Relaxed structures from a DFT study of these cases:
- an O vacancy with added 2 H near the interface of amorphous SiO2 on amorphous InGaZnO4 (model 2)
- an O vacancy near the interface of amorphous SiO2 on amorphous InGaZnO4 (model 2)

They can include metastable forms and reference structures, such as a clean host or a free molecule. Learned potentials proposed many of the starting structures, and made any amorphous part.

A periodic cell (Ga20H2In20O149Si35Zn20, charge +2), relaxed in r2SCAN:
246
Lattice="11 0 0 0 11 0 0 0 26.7144" pbc="T T T"
In 10.974 8.998 0.032
O 3.701 9.043 0.143
O 6.699 1.268 0.229
Zn 8.58 0.94 0.4
O 7.134 3.768 0.509
H 0.784 1.188 0.674
O 6.728 6.816 0.707
O 6.821 9.389 0.849
Ga 2.58 10.486 0.893
O 9.729 10.578 0.936
Zn 5.625 10.859 0.895
Zn 10.466 3.885 0.979
Zn 2.697 7.588 1.217
O 9.857 7.889 1.443
O 1.313 0.997 1.467
O 9.421 2.334 1.532
O 3.996 6.261 1.671
O 1.481 9.283 1.752
O 4.049 0.106 1.866
O 9.024 5.215 1.927
O 0.896 4.349 2.193
Zn 1.964 2.566 2.293
Zn 10.852 6.508 2.255
In 8.499 9.225 2.264
Zn 10.386 0.84 2.549
In 7.803 3.351 2.554
In 5.754 6.673 2.573
O 1.591 6.971 2.923
O 3.41 3.362 3.11
In 2.878 5.343 3.213
O 7.552 7.598 3.432
O 6.529 2.013 3.464
Ga 4.522 10.338 3.534
O 8.903 10.881 3.501
O 6.741 5.062 3.602
Ga 1.644 8.712 3.6
Ga 8.516 5.894 3.705
O 0.537 1.944 3.797
O 3.524 8.823 3.764
O 6.341 10.199 3.773
Zn 4.747 2.429 4.102
In 0.048 3.963 4.095
O 9.019 3.867 4.316
O 10.248 6.263 4.273
O 4.465 6.309 4.411
Ga 7.313 0.698 4.517
O 3.824 0.658 4.62
O 0.866 10.109 4.594
Zn 1.844 0.891 4.736
Zn 6.901 8.627 5.106
O 1.623 4.812 5.224
Zn 9.893 10.722 5.247
Ga 5.742 5.171 5.322
Ga 3.699 7.754 5.463
O 1.751 7.866 5.535
O 8.713 1.271 5.693
O 4.569 3.685 5.68
O 8.548 9.329 5.904
O 5.082 8.999 5.972
O 6.617 6.745 6.128
Ga 2.78 3.72 6.243
In 0.255 6.408 6.218
O 6.248 0.97 6.265
O 2.256 1.93 6.356
In 8.992 3.26 6.428
O 7.036 4.238 6.382
Ga 1.121 9.497 6.496
In 4.441 10.987 6.593
O 0.03 0.004 6.885
O 9.519 5.358 6.952
O 3.912 6.694 7.017
Zn 6.095 2.764 7.277
Ga 7.741 5.818 7.301
O 2.733 9.894 7.26
Zn 7.905 0.529 7.418
Ga 0.808 1.531 7.509
O 10.842 3.082 7.457
Zn 5.533 7.709 7.525
O 10.886 8.34 7.457
Ga 9.043 8.818 7.579
O 2.76 4.157 8.014
O 8.004 2.364 8.152
O 1.036 6.114 8.248
O 8.191 7.399 8.348
Ga 2.953 6.025 8.418
O 4.419 0.649 8.605
O 8.384 10.16 8.681
Zn 0.179 4.44 8.841
Zn 3.32 2.496 8.9
O 5.363 3.102 9.011
O 7.204 5.229 9.036
O 5.402 8.804 9.013
O 1.649 1.422 9.126
In 3.507 9.749 9.219
Ga 0.637 7.842 9.272
O 2.551 7.769 9.558
Ga 8.594 2.737 9.844
O 4.228 5.855 9.79
Ga 8.699 6.173 9.822
Ga 5.659 4.684 9.915
O 0.468 9.607 10.025
Zn 9.764 10.564 10.039
O 9.947 1.506 10.098
O 9.49 4.402 10.167
O 10.283 7.109 10.247
In 6.907 8.897 10.4
In 5.288 1.392 10.453
Ga 0.662 1.962 10.561
O 1.014 3.809 10.781
O 3.655 2.619 10.867
O 7.346 2.155 11.103
O 3.436 10.595 11.093
Ga 3.692 7.091 11.161
O 7.836 7.09 11.179
O 6.041 10.648 11.305
O 8.653 9.721 11.489
Ga 2.709 3.904 11.662
O 5.893 4.737 11.739
In 1.518 10.105 11.757
Zn 10.543 4.661 11.942
O 5.298 7.908 11.861
O 0.854 1.089 12.133
O 2.98 5.668 12.215
In 9.618 7.944 12.255
O 2.681 8.251 12.293
In 7.56 0.372 12.483
Zn 6.918 3.393 12.675
O 10.753 6.301 12.838
In 6.665 6.394 12.792
In 4.327 9.655 12.812
Zn 1.436 7.032 13.184
O 0.265 9.066 13.288
O 2.515 3.421 13.421
O 6.145 1.856 13.47
O 8.069 4.744 13.512
O 10.313 3.452 13.586
O 8.982 0.708 13.82
O 8.123 7.595 13.81
O 2.415 10.469 13.813
In 0.907 2.088 13.931
O 5.622 10.494 14.16
In 3.427 5.054 14.271
O 5.234 6.218 14.388
Si 1.101 9.838 14.492
Si 9.158 4.101 14.562
Si 5.59 1.008 14.75
O 0.147 0.066 14.997
O 2.13 6.483 15.063
Si 9.502 10.976 15.132
O 4.123 1.527 15.209
Si 8.118 8.114 15.344
O 8.943 9.489 15.319
O 8.287 3.027 15.408
O 3.972 8.242 15.563
O 9.851 5.029 15.71
Si 5.251 7.248 15.682
O 1.621 2.471 15.758
O 6.547 8.17 15.761
O 1.375 8.882 15.752
O 6.578 1.162 16.032
Si 2.48 7.748 16.038
Si 3.151 2.398 16.148
O 3.858 3.974 16.147
O 9.17 0.784 16.476
Si 7.972 1.859 16.477
O 8.792 7.218 16.48
O 5.037 6.241 16.93
Si 9.403 5.846 17.043
Si 4.652 4.746 17.402
O 2.539 7.481 17.611
O 3.181 1.911 17.672
O 5.96 3.919 17.747
O 8.299 5.052 17.914
O 7.977 2.412 17.985
O 10.594 6.235 18.062
O 0.736 0.766 18.379
Si 7.41 3.832 18.47
O 3.677 4.784 18.659
Si 2.009 1.748 18.772
O 1.388 3.176 19.204
Si 2.578 7.899 19.176
O 9.835 9.759 19.198
O 2.975 9.444 19.412
Si 10.829 0.028 19.518
Si 10.845 6.562 19.637
O 1.134 7.518 19.771
O 2.848 1.066 19.984
O 3.663 7.024 19.978
O 7.308 3.837 20.067
Si 3.777 5.432 20.15
O 9.884 1.101 20.312
O 0.055 5.142 20.399
O 9.661 7.407 20.361
Si 9.256 8.961 20.533
Si 2.523 10.569 20.498
Si 1.199 4.013 20.574
O 0.924 10.473 20.592
O 5.191 5.177 20.82
O 7.667 8.991 20.913
O 2.578 4.761 20.989
Si 6.494 4.408 21.336
Si 9.337 0.542 21.739
O 0.859 2.935 21.725
O 9.778 9.935 21.785
O 7.722 0.47 21.882
O 3.164 10.383 21.944
O 7.414 5.463 22.112
Si 7.224 9.931 22.185
O 5.996 3.182 22.262
O 5.635 9.82 22.289
O 9.958 1.475 22.9
Si 4.379 10.552 22.964
Si 0.392 2.207 23.057
O 4.78 1.074 23.328
O 9.608 4.845 23.398
Si 8.283 5.798 23.417
O 8.912 7.297 23.353
Si 5.317 2.575 23.569
O 1.403 1.068 23.664
O 7.824 9.598 23.674
O 4.03 3.436 24.11
O 0.399 3.276 24.278
O 0.9 5.87 24.34
Si 8.898 8.577 24.338
O 3.922 9.825 24.336
Si 10.752 4.734 24.506
O 6.422 2.629 24.776
O 7.441 5.541 24.753
O 10.308 9.15 24.817
O 3.192 7.267 24.878
Si 1.407 1.025 25.279
Si 4.051 8.572 25.329
Si 2.024 6.271 25.437
O 5.63 8.206 25.39
Si 3.421 3.431 25.611
H 0.068 1.397 25.841
O 8.223 8.052 25.771
O 2.451 2.14 25.873
O 2.679 4.834 25.936
O 10.135 4.776 26.033
O 1.681 10.581 25.969
Si 6.208 2.745 26.373
Si 6.784 8.145 26.489
In 8.197 5.534 26.625
O 1.292 7.078 26.648
O 4.65 3.108 26.653

A periodic cell (Ga20H2In20O149Si35Zn20, charge +2), relaxed in r2SCAN:
246
Lattice="11 0 0 0 11 0 0 0 26.7144" pbc="T T T"
O 4.684 3.288 0.058
In 0.02 9.031 0.081
O 3.832 9.145 0.151
O 9.59 10.745 0.18
O 6.511 1.208 0.422
O 7.215 3.68 0.564
Zn 5.39 10.607 0.59
O 6.679 6.734 0.691
O 6.803 9.32 0.831
Zn 8.346 0.927 1.033
Zn 10.47 3.978 1
Zn 2.725 7.708 1.237
Ga 2.454 10.7 1.248
O 9.826 8.211 1.589
O 9.478 2.439 1.688
Zn 2.277 2.705 1.712
O 3.917 6.301 1.674
O 1.487 9.256 1.802
O 4.124 0.11 1.906
O 9.066 5.365 1.955
O 1.507 1.015 2.204
O 0.954 4.175 2.189
Zn 10.649 6.715 2.411
In 8.249 9.205 2.442
Zn 10.594 1.03 2.581
In 5.689 6.623 2.566
In 7.841 3.422 2.66
O 1.47 6.939 2.923
O 8.876 0.094 2.969
O 3.43 3.411 3.018
In 2.795 5.356 3.214
O 6.513 2.09 3.494
O 7.399 7.585 3.485
Ga 4.576 10.304 3.525
O 6.732 5.063 3.619
Ga 1.608 8.659 3.66
O 3.521 8.81 3.739
Ga 8.479 5.94 3.81
O 6.418 10.201 3.789
Zn 4.7 2.462 4.037
In 0.136 3.745 4.063
Zn 1.894 0.922 4.417
O 0.121 1.739 4.384
O 9.11 4.045 4.35
O 4.428 6.295 4.405
O 10.071 6.64 4.393
O 3.861 0.655 4.563
Ga 7.171 0.765 4.574
O 0.837 10.087 4.606
Zn 10.02 0.015 5.165
O 1.589 4.783 5.186
Zn 6.875 8.641 5.204
Ga 5.702 5.173 5.336
Ga 3.699 7.759 5.463
O 1.764 7.853 5.532
O 8.622 1.292 5.606
O 4.549 3.683 5.653
O 8.532 9.476 5.837
O 5.041 9.041 5.974
O 6.598 6.75 6.128
Ga 2.767 3.695 6.225
In 0.212 6.414 6.194
O 6.183 0.98 6.286
O 2.321 1.879 6.28
In 9.017 3.27 6.416
O 7.035 4.243 6.362
Ga 1.075 9.524 6.483
In 4.31 0.074 6.577
O 10.973 0.004 6.94
O 9.517 5.338 7.019
O 3.927 6.683 7.007
Zn 6.102 2.778 7.279
Ga 7.733 5.826 7.296
O 2.686 9.897 7.264
Zn 7.879 0.513 7.381
Ga 0.853 1.525 7.425
O 10.881 3.081 7.397
O 10.866 8.34 7.424
Zn 5.513 7.721 7.535
Ga 9.039 8.864 7.494
O 2.763 4.157 7.985
O 8.025 2.355 8.115
O 1.03 6.116 8.21
O 8.195 7.436 8.296
Ga 2.943 6.022 8.4
O 4.394 0.652 8.607
O 8.366 10.159 8.656
Zn 0.13 4.453 8.792
Zn 3.319 2.515 8.9
O 5.377 3.097 9.013
O 7.182 5.268 9.026
O 5.386 8.795 9.03
O 1.645 1.45 9.079
Ga 0.632 7.843 9.239
In 3.494 9.744 9.207
O 2.546 7.759 9.532
Ga 8.586 2.728 9.825
O 4.211 5.838 9.783
Ga 8.699 6.192 9.791
Ga 5.654 4.683 9.916
O 0.481 9.606 9.999
Zn 9.777 10.56 9.986
O 9.936 1.502 10.092
O 9.473 4.401 10.142
O 10.284 7.107 10.222
In 6.928 8.906 10.371
In 5.263 1.375 10.459
Ga 0.658 1.965 10.522
O 0.999 3.811 10.769
O 3.657 2.64 10.86
O 7.34 2.154 11.09
Ga 3.696 7.084 11.147
O 3.443 10.603 11.081
O 7.843 7.097 11.165
O 6.049 10.639 11.299
O 8.671 9.724 11.459
Ga 2.685 3.907 11.655
O 5.906 4.738 11.737
In 1.518 10.11 11.741
Zn 10.527 4.649 11.931
O 5.301 7.893 11.858
O 0.859 1.097 12.102
O 2.978 5.668 12.211
In 9.624 7.944 12.24
O 2.68 8.252 12.264
In 7.581 0.376 12.453
Zn 6.913 3.386 12.679
O 10.753 6.294 12.817
In 6.676 6.396 12.787
In 4.333 9.645 12.792
Zn 1.442 7.018 13.155
O 0.27 9.06 13.272
O 2.511 3.417 13.414
O 6.152 1.835 13.464
O 8.064 4.729 13.535
O 10.309 3.443 13.591
O 8.972 0.657 13.831
O 8.145 7.576 13.814
O 2.415 10.468 13.794
In 0.909 2.076 13.916
O 5.6 10.474 14.162
In 3.437 5.044 14.261
O 5.246 6.199 14.389
Si 1.108 9.83 14.476
Si 9.155 4.077 14.58
Si 5.59 0.987 14.745
O 0.152 0.052 14.99
O 2.134 6.475 15.039
Si 9.509 10.936 15.141
O 4.133 1.528 15.215
O 8.287 2.989 15.411
Si 8.139 8.075 15.358
O 8.985 9.438 15.351
O 3.985 8.22 15.568
O 1.62 2.444 15.748
Si 5.264 7.227 15.684
O 1.391 8.874 15.735
O 9.842 4.982 15.755
O 6.562 8.147 15.76
O 6.58 1.125 16.028
Si 2.487 7.732 16.021
Si 3.147 2.39 16.147
O 3.843 3.972 16.15
O 9.172 0.746 16.482
Si 7.972 1.819 16.477
O 8.78 7.163 16.505
O 5.053 6.219 16.935
Si 9.389 5.797 17.089
Si 4.658 4.726 17.402
O 2.528 7.45 17.593
O 3.18 1.922 17.68
O 5.958 3.877 17.731
O 7.971 2.362 17.991
O 8.288 5.003 17.972
O 10.57 6.184 18.125
O 0.758 0.774 18.437
Si 7.389 3.771 18.489
O 3.706 4.764 18.68
Si 2.046 1.742 18.812
Si 2.592 7.876 19.153
O 1.434 3.157 19.294
O 9.869 9.777 19.283
O 2.992 9.423 19.377
Si 10.879 0.033 19.592
Si 10.866 6.529 19.689
O 1.163 7.482 19.776
O 2.916 1.033 19.99
O 3.7 7.028 19.95
O 7.24 3.727 20.087
Si 3.818 5.441 20.155
O 9.982 1.103 20.444
O 9.709 7.404 20.425
O 0.1 5.12 20.476
Si 2.587 10.534 20.493
Si 9.325 8.962 20.62
O 0.992 10.45 20.631
Si 1.264 4.004 20.657
O 5.233 5.209 20.832
O 2.635 4.786 21.029
O 7.742 9.031 21.016
Si 6.503 4.395 21.357
O 1.006 2.926 21.84
Si 9.495 0.52 21.883
O 9.887 9.902 21.884
O 3.24 10.318 21.932
O 7.88 0.492 22.069
O 7.506 5.431 22.051
Si 7.321 9.962 22.301
O 5.977 3.281 22.402
O 5.73 9.901 22.373
O 10.191 1.405 23.044
Si 4.418 10.594 22.972
Si 0.57 2.24 23.209
O 4.725 1.146 23.262
O 9.656 4.812 23.414
Si 8.31 5.738 23.4
O 8.932 7.241 23.367
Si 5.274 2.598 23.657
O 7.894 9.554 23.783
O 1.598 1.223 23.993
O 3.963 3.412 24.24
O 0.515 3.384 24.362
O 0.9 5.976 24.36
Si 8.952 8.484 24.39
O 3.992 9.919 24.378
Si 10.789 4.806 24.537
O 7.433 5.443 24.707
O 10.378 9.031 24.846
O 6.336 2.532 24.898
O 3.188 7.394 24.858
Si 4.113 8.639 25.338
Si 2.025 6.417 25.437
O 5.679 8.189 25.352
Si 1.376 1.252 25.606
Si 3.449 3.601 25.752
O 8.267 7.911 25.808
H 9.524 10.856 25.935
H 0.024 1.645 26.015
O 2.72 5.016 25.977
O 10.149 4.863 26.054
O 2.392 2.411 26.305
O 1.681 10.816 26.284
Si 6.185 2.686 26.503
Si 6.806 8.07 26.486
In 8.161 5.472 26.599
O 1.309 7.219 26.651

A periodic cell (Ga20H2In20O149Si35Zn20, charge +4), relaxed in r2SCAN:
246
Lattice="11 0 0 0 11 0 0 0 26.7144" pbc="T T T"
O 3.295 9.258 0.045
H 1.238 1.022 0.2
In 10.963 8.849 0.255
Zn 8.592 0.851 0.406
O 6.745 1.326 0.364
O 7.195 3.843 0.522
O 6.581 6.972 0.655
Zn 10.432 3.873 1.003
O 6.865 9.568 0.966
O 9.814 10.551 0.956
O 1.675 1.008 1.063
Zn 2.635 7.542 1.294
Ga 2.711 10.479 1.301
O 9.432 2.288 1.546
O 9.749 7.789 1.518
O 3.935 6.222 1.673
Zn 6.02 0.252 1.805
O 1.417 9.299 1.872
O 9.009 5.22 1.977
Zn 2.042 2.514 2.15
O 0.896 4.219 2.231
O 4.169 10.967 2.219
Zn 10.72 6.413 2.439
In 8.437 9.153 2.386
Zn 10.389 0.732 2.473
In 7.822 3.313 2.553
In 5.715 6.576 2.562
O 1.504 6.889 2.909
O 3.455 3.276 3.072
In 2.821 5.244 3.209
O 6.53 1.857 3.36
O 7.457 7.52 3.462
O 8.94 10.829 3.53
O 0.701 1.688 3.555
O 6.736 4.968 3.616
Ga 1.561 8.569 3.728
O 3.449 8.642 3.736
O 6.413 10.2 3.718
Ga 8.478 5.832 3.804
Ga 4.564 10.081 3.897
Zn 4.711 2.289 4.136
In 0.133 3.615 4.121
O 9.108 3.842 4.319
O 4.425 6.183 4.406
O 10.102 6.46 4.38
Ga 7.365 0.658 4.592
O 0.853 10.015 4.684
O 3.873 0.543 4.816
Zn 1.903 0.738 4.763
O 1.576 4.727 5.174
Zn 6.952 8.493 5.176
Ga 5.7 5.075 5.332
Zn 9.918 10.669 5.286
Ga 3.666 7.625 5.461
O 1.727 7.763 5.575
O 8.785 1.285 5.689
O 4.545 3.582 5.672
O 5.046 8.992 5.763
O 8.511 9.341 5.95
O 6.551 6.688 6.143
Ga 2.757 3.674 6.242
In 0.191 6.344 6.245
O 6.32 0.902 6.293
O 2.072 1.956 6.255
O 7.015 4.185 6.378
In 8.991 3.264 6.479
Ga 1.119 9.451 6.586
In 4.545 10.89 6.759
O 0.017 10.965 6.945
O 9.461 5.337 6.979
O 3.917 6.67 7.038
Zn 6.118 2.72 7.35
Ga 7.69 5.785 7.326
O 2.76 9.817 7.295
Zn 7.986 0.515 7.462
Ga 0.762 1.522 7.541
O 10.826 3.093 7.495
O 10.864 8.3 7.484
Zn 5.51 7.652 7.582
Ga 9.032 8.791 7.621
O 2.782 4.14 7.994
O 8.006 2.346 8.177
O 1.022 6.078 8.258
O 8.113 7.388 8.336
Ga 2.933 6 8.441
O 4.382 0.663 8.668
O 8.405 10.138 8.722
Zn 3.317 2.504 8.935
Zn 0.155 4.431 8.913
O 5.408 8.937 8.904
O 7.175 5.202 9.048
O 1.65 1.425 9.128
O 5.355 3.081 9.052
Ga 0.627 7.824 9.306
In 3.444 9.747 9.295
O 2.536 7.739 9.57
O 4.24 5.874 9.784
Ga 8.656 6.168 9.835
Ga 8.589 2.721 9.884
Ga 5.637 4.666 9.954
O 0.502 9.602 10.046
O 9.96 1.499 10.084
Zn 9.783 10.553 10.087
O 9.464 4.402 10.186
O 10.225 7.13 10.221
In 6.876 8.921 10.397
In 5.258 1.394 10.543
Ga 0.669 1.954 10.581
O 0.999 3.808 10.79
O 3.631 2.636 10.891
O 7.339 2.152 11.13
O 3.434 10.616 11.147
Ga 3.674 7.083 11.186
O 7.794 7.11 11.168
O 6.038 10.644 11.337
O 8.647 9.733 11.512
Ga 2.68 3.906 11.702
O 5.878 4.734 11.768
O 5.278 7.927 11.837
In 1.507 10.111 11.814
Zn 10.516 4.66 11.96
O 0.855 1.099 12.159
O 2.969 5.669 12.226
In 9.589 7.956 12.265
O 2.673 8.258 12.307
In 7.552 0.368 12.529
Zn 6.934 3.403 12.706
O 10.742 6.324 12.801
In 6.647 6.405 12.799
In 4.315 9.65 12.874
Zn 1.407 7.058 13.208
O 0.258 9.059 13.332
O 6.122 1.874 13.476
O 2.504 3.431 13.458
O 8.09 4.776 13.485
O 10.326 3.481 13.598
O 9.007 0.814 13.805
O 8.09 7.625 13.803
O 2.407 10.463 13.855
In 0.894 2.1 13.966
O 5.624 10.523 14.195
In 3.419 5.072 14.293
O 5.227 6.235 14.402
Si 1.086 9.845 14.536
Si 9.173 4.154 14.559
Si 5.59 1.044 14.781
O 0.134 0.083 15.011
Si 9.486 0.05 15.12
O 2.109 6.505 15.053
O 8.844 9.594 15.247
O 4.128 1.565 15.251
Si 8.099 8.18 15.326
O 8.295 3.105 15.425
O 3.96 8.259 15.554
O 9.88 5.119 15.665
Si 5.241 7.266 15.696
O 1.613 2.472 15.795
O 6.542 8.178 15.787
O 1.363 8.898 15.804
O 6.596 1.227 16.047
Si 2.473 7.755 16.039
Si 3.144 2.435 16.178
O 3.821 4.024 16.191
O 8.875 7.346 16.441
O 9.181 0.851 16.475
Si 7.988 1.931 16.492
Si 9.443 5.95 16.989
O 5.013 6.279 16.956
Si 4.667 4.776 17.425
O 2.559 7.431 17.601
O 3.194 1.985 17.715
O 6.005 3.958 17.667
O 8.309 5.17 17.827
O 8.028 2.505 17.999
O 10.624 6.316 18.032
O 0.764 0.842 18.447
Si 7.447 3.947 18.407
Si 2.039 1.824 18.823
O 3.802 4.776 18.765
Si 2.616 7.91 19.142
O 1.424 3.23 19.309
O 3.03 9.468 19.305
O 9.834 9.872 19.258
Si 10.889 0.085 19.587
Si 10.867 6.651 19.6
O 1.16 7.604 19.756
O 2.898 1.1 20.009
O 7.342 4.068 20
O 3.698 7.067 19.988
Si 3.838 5.482 20.229
O 9.671 7.478 20.337
O 0.075 5.25 20.382
Si 2.602 10.57 20.409
O 10.016 1.157 20.47
Si 1.208 4.134 20.627
Si 9.287 9.021 20.564
O 1.013 10.452 20.603
O 5.21 5.248 21.013
O 7.704 9.068 21.02
O 2.6 4.852 21.051
Si 6.625 4.57 21.34
O 0.758 3.172 21.841
O 9.868 9.926 21.848
O 3.384 10.32 21.804
Si 9.486 0.545 21.872
O 7.86 0.524 22.045
O 7.559 5.616 22.126
O 6.353 3.271 22.278
Si 7.365 9.985 22.326
O 5.778 9.845 22.631
Si 4.498 10.739 22.837
O 4.85 1.265 23.129
O 10.208 1.341 23.081
Si 0.546 2.255 23.109
O 1.814 1.2 23.249
Si 5.565 2.691 23.518
O 9.671 4.767 23.475
Si 8.402 5.802 23.48
O 9.103 7.28 23.527
O 8.017 9.645 23.775
O 4.324 3.628 24.018
O 0.955 5.827 24.336
O 3.635 10.345 24.358
O 0.496 3.179 24.457
Si 8.997 8.578 24.464
Si 2.406 0.665 24.628
Si 10.821 4.67 24.586
O 6.549 2.535 24.815
O 7.502 5.572 24.787
O 3.181 7.468 24.817
O 10.42 9.131 24.998
H 0.546 10.352 24.965
Si 3.902 8.828 25.348
Si 2.099 6.299 25.377
O 2.926 1.933 25.481
Si 3.634 3.47 25.468
O 5.503 8.684 25.493
O 1.267 10.855 25.457
O 2.81 4.839 25.797
O 8.155 8.162 25.835
O 10.171 4.824 26.091
Si 6.307 2.767 26.407
O 4.753 3.205 26.624
O 1.362 7.057 26.621
Si 6.714 8.39 26.562
In 8.187 5.68 26.689

A periodic cell (Ga20H2In20O149Si35Zn20, charge +4), relaxed in r2SCAN:
246
Lattice="11 0 0 0 11 0 0 0 26.7144" pbc="T T T"
In 8.1 5.827 0.037
O 3.496 9.017 0.139
In 10.963 9.16 0.122
O 6.773 1.399 0.327
Zn 8.609 0.999 0.376
H 1.157 1.344 0.363
O 7.235 3.904 0.488
O 6.476 7.052 0.672
O 6.888 9.645 0.846
O 9.783 10.702 0.945
Ga 2.595 10.548 0.983
Zn 10.414 3.994 1.096
Zn 2.553 7.51 1.172
O 1.439 1.15 1.264
O 9.781 7.959 1.393
O 9.417 2.421 1.537
Zn 5.949 0.274 1.641
O 3.883 6.233 1.675
O 1.413 9.346 1.749
O 9.022 5.359 1.915
O 4.058 0.08 1.959
Zn 2.034 2.586 2.295
O 0.897 4.32 2.271
In 8.434 9.261 2.312
Zn 10.403 0.873 2.476
In 7.767 3.402 2.546
Zn 10.66 6.658 2.455
In 5.626 6.704 2.589
O 1.483 6.995 2.864
O 3.448 3.389 3.132
In 2.781 5.345 3.239
O 6.487 1.966 3.341
O 7.449 7.629 3.415
O 8.883 10.925 3.486
O 6.697 5.078 3.578
Ga 1.591 8.691 3.629
Ga 4.449 10.27 3.636
O 6.305 10.304 3.597
O 0.583 1.845 3.709
O 3.47 8.752 3.734
Ga 8.429 5.924 3.81
Zn 4.721 2.406 4.159
In 0.065 3.807 4.152
O 9.03 3.96 4.279
O 4.405 6.293 4.415
O 10.083 6.513 4.36
Ga 7.313 0.734 4.524
O 0.836 10.095 4.598
O 3.818 0.636 4.695
Zn 1.839 0.843 4.782
Zn 6.909 8.594 5.132
O 1.569 4.821 5.208
Zn 9.886 10.759 5.238
Ga 5.683 5.17 5.336
Ga 3.662 7.747 5.482
O 1.72 7.85 5.524
O 8.734 1.354 5.648
O 4.537 3.681 5.702
O 5.08 9.025 5.862
O 8.492 9.409 5.907
O 6.585 6.747 6.103
O 6.27 0.976 6.222
In 0.191 6.433 6.245
O 2.18 1.982 6.32
Ga 2.746 3.748 6.266
O 7.006 4.244 6.357
In 8.971 3.307 6.465
Ga 1.104 9.504 6.518
In 4.48 10.972 6.652
O 0.034 0.037 6.859
O 9.463 5.379 6.929
O 3.916 6.717 7.028
O 2.747 9.858 7.242
Zn 6.096 2.783 7.316
Ga 7.697 5.837 7.308
Zn 7.937 0.56 7.409
O 10.84 3.135 7.439
O 10.852 8.365 7.446
Ga 0.779 1.567 7.523
Zn 5.527 7.733 7.536
Ga 9.01 8.847 7.582
O 2.747 4.195 8.026
O 7.99 2.384 8.155
O 1.01 6.134 8.241
O 8.138 7.425 8.322
Ga 2.936 6.068 8.442
O 4.406 0.666 8.615
O 8.402 10.202 8.672
Zn 3.316 2.532 8.923
Zn 0.195 4.452 8.888
O 5.344 3.112 9.03
O 7.179 5.239 9.029
O 5.404 8.881 8.977
O 1.65 1.449 9.114
In 3.472 9.76 9.242
Ga 0.617 7.863 9.284
O 2.531 7.773 9.55
O 4.236 5.894 9.792
Ga 8.67 6.185 9.823
Ga 8.585 2.738 9.864
Ga 5.644 4.694 9.939
O 0.477 9.628 10.029
O 9.957 1.52 10.06
Zn 9.755 10.573 10.067
O 9.476 4.414 10.156
O 10.236 7.146 10.218
In 6.862 8.897 10.445
In 5.265 1.391 10.497
Ga 0.666 1.959 10.569
O 1.01 3.812 10.78
O 3.639 2.629 10.881
O 7.335 2.151 11.112
O 3.432 10.612 11.107
Ga 3.697 7.086 11.197
O 7.811 7.093 11.182
O 6.026 10.652 11.351
O 8.637 9.726 11.498
Ga 2.695 3.905 11.694
O 5.886 4.738 11.756
In 1.514 10.1 11.786
Zn 10.524 4.661 11.941
O 5.301 7.917 11.881
O 0.851 1.084 12.135
O 2.989 5.664 12.237
In 9.604 7.951 12.262
O 2.688 8.257 12.294
In 7.553 0.373 12.529
Zn 6.915 3.392 12.696
O 10.759 6.316 12.795
In 6.668 6.387 12.821
In 4.33 9.673 12.845
Zn 1.431 7.041 13.203
O 0.284 9.038 13.326
O 2.515 3.412 13.447
O 6.132 1.86 13.497
O 8.098 4.757 13.47
O 10.332 3.464 13.571
O 9.037 0.772 13.787
O 8.125 7.597 13.823
O 2.425 10.464 13.828
In 0.898 2.08 13.939
O 5.635 10.499 14.204
In 3.434 5.041 14.3
O 5.258 6.176 14.437
Si 9.176 4.12 14.538
Si 1.12 9.826 14.524
Si 5.599 1.017 14.796
O 0.154 0.047 15.009
Si 9.507 0.02 15.113
O 2.143 6.494 15.051
O 4.133 1.522 15.276
O 8.835 9.58 15.264
O 8.283 3.059 15.372
Si 8.158 8.135 15.353
O 4.022 8.207 15.621
O 9.88 5.05 15.678
Si 5.284 7.189 15.747
O 1.599 2.423 15.776
O 1.431 8.892 15.794
O 6.616 8.055 15.862
O 6.609 1.193 16.061
Si 2.514 7.728 16.055
Si 3.122 2.381 16.185
O 3.795 3.969 16.203
O 9.03 7.341 16.437
O 9.206 0.838 16.459
Si 8.006 1.908 16.47
Si 9.434 5.89 16.995
O 5.017 6.193 16.995
Si 4.63 4.697 17.452
O 2.538 7.379 17.618
O 3.138 1.928 17.724
O 5.941 3.846 17.738
O 8.165 5.193 17.715
O 8.071 2.519 17.962
O 10.567 6.098 18.133
Si 7.426 3.928 18.377
O 0.73 0.743 18.471
Si 2.009 1.722 18.847
O 3.734 4.698 18.775
Si 2.588 7.799 19.176
O 9.827 9.746 19.278
O 1.387 3.104 19.397
O 2.992 9.353 19.38
Si 10.852 10.985 19.61
Si 10.85 6.486 19.682
O 1.139 7.45 19.781
O 2.889 0.987 20.008
O 7.415 4.065 19.976
O 3.673 6.959 20.024
Si 3.824 5.373 20.25
O 9.665 7.349 20.395
O 9.959 1.046 20.485
O 0.084 5.113 20.523
Si 2.562 10.477 20.457
Si 9.272 8.898 20.581
O 0.973 10.379 20.643
Si 1.225 3.987 20.734
O 5.226 5.144 20.984
O 7.678 8.938 20.994
O 2.625 4.717 21.11
Si 6.637 4.461 21.316
Si 9.423 0.432 21.887
O 9.821 9.818 21.867
O 3.301 10.279 21.881
O 7.798 0.391 22.047
O 0.863 2.992 21.972
O 6.351 3.114 22.179
O 7.542 5.463 22.192
Si 7.302 9.845 22.296
O 5.708 9.71 22.556
Si 4.47 10.635 22.873
O 10.103 1.275 23.094
O 4.902 1.138 23.177
Si 0.503 2.067 23.217
O 1.639 0.917 23.524
Si 5.605 2.585 23.471
O 9.706 4.655 23.507
Si 8.419 5.679 23.51
O 9.105 7.151 23.523
O 7.922 9.472 23.748
O 4.354 3.523 23.945
O 1.123 5.698 24.117
Si 8.971 8.469 24.434
O 3.665 10.237 24.414
O 0.456 3.06 24.539
Si 10.969 4.611 24.465
Si 2.42 0.496 24.849
O 6.616 2.549 24.76
O 3.256 7.389 24.755
O 7.583 5.426 24.853
O 10.369 9.048 24.922
Si 2.208 6.198 25.235
Si 3.689 3.389 25.409
O 5.572 8.648 25.362
Si 3.964 8.731 25.356
O 2.988 1.875 25.506
O 2.863 4.753 25.705
O 8.13 8.033 25.821
O 1.657 10.665 25.978
O 10.531 5.048 26.081
Si 6.365 2.831 26.345
H 0.173 5.828 26.352
O 1.332 6.831 26.463
Si 6.698 8.418 26.514
O 4.814 3.234 26.567
